Relaxed surfaces of BeSiAs2 (I-42d)

Miller indices refer to the conventional cell with roughly a = 5.3 Å, c = 10.7 Å. A slab's termination, or an adsorbate's site, needn't be the most stable one. Unless it was free, the lattice is the bulk crystal's, which may come from another functional.

A (110) slab with H added as an adsorbate (8 As, 4 Be, 1 H and 4 Si atoms, net moment 1 μB), relaxed in RPBE with the first 8 atoms held:
17
Lattice="6.6185 0 0 -2.2002 6.2421 0 0 0 19.7579" pbc="T T F"
As 2.169 5.429 5.499
As 0.018 2.363 5.581
Si 6.344 0.085 6.22
Be 2.012 3.313 6.219
As 3.345 2.219 7.615
Si -1.016 3.047 7.626
Be 1.293 6.183 7.558
As -0.903 5.45 7.749
As 2.353 5.456 9.452
As 0.057 2.224 9.634
Be -2.121 6.191 9.606
Si 2.336 3.059 9.658
Be 5.303 3.175 11.118
As -0.971 5.334 11.324
Si 3.41 0.012 11.41
As 3.305 2.384 11.744
H 1.911 5.719 12.624

A (110) slab with H added as an adsorbate (8 As, 4 Be, 1 H and 4 Si atoms, net moment 1 μB), relaxed in RPBE with the first 8 atoms held:
17
Lattice="6.6185 0 0 -2.2002 6.2421 0 0 0 19.7579" pbc="T T F"
As 2.169 5.429 5.499
As 0.018 2.363 5.581
Si 6.344 0.085 6.22
Be 2.012 3.313 6.219
As 3.345 2.219 7.615
Si -1.016 3.047 7.626
Be 1.293 6.183 7.558
As -0.903 5.45 7.749
As 2.352 5.463 9.48
As 0.053 2.215 9.641
Be -2.107 6.189 9.583
Si 2.331 3.054 9.656
Be 5.312 3.192 11.108
As -0.954 5.355 11.386
Si 3.456 0.031 11.452
As 3.314 2.409 11.755
H -1.59 5.891 12.662

A (110) slab with H added as an adsorbate (8 As, 4 Be, 1 H and 4 Si atoms, net moment 1 μB), relaxed in RPBE with the first 8 atoms held:
17
Lattice="6.6185 0 0 -2.2002 6.2421 0 0 0 19.7579" pbc="T T F"
As 2.169 5.429 5.499
As 0.018 2.363 5.581
Si 6.344 0.085 6.22
Be 2.012 3.313 6.219
As 3.345 2.219 7.615
Si -1.016 3.047 7.626
Be 1.293 6.183 7.558
As -0.903 5.45 7.749
As 2.356 5.493 9.488
Si 2.257 3.109 9.552
As 0.042 2.206 9.652
Be -2.044 6.123 9.705
Be -1.165 3.433 11.076
As 3.541 2.241 11.412
Si 1.061 6.056 11.446
As -1.19 5.495 11.772
H 2.694 2.733 12.581

A (110) slab (8 As, 4 Be and 4 Si atoms), relaxed in RPBE with the first 8 atoms held:
16
Lattice="6.6185 0 0 -2.2002 6.2421 0 0 0 19.7579" pbc="T T F"
As 2.169 5.429 5.499
As 0.018 2.363 5.581
Si 6.344 0.085 6.22
Be 2.012 3.313 6.219
As 3.345 2.219 7.615
Si -1.016 3.047 7.626
Be 1.293 6.183 7.558
As -0.903 5.45 7.749
As 2.407 5.45 9.508
As 0.036 2.221 9.643
Si 2.293 3.048 9.632
Be -2.016 6.185 9.697
Si 3.034 0.084 11.037
Be 5.319 3.311 11.038
As 3.323 2.362 11.676
As -1.143 5.427 11.757
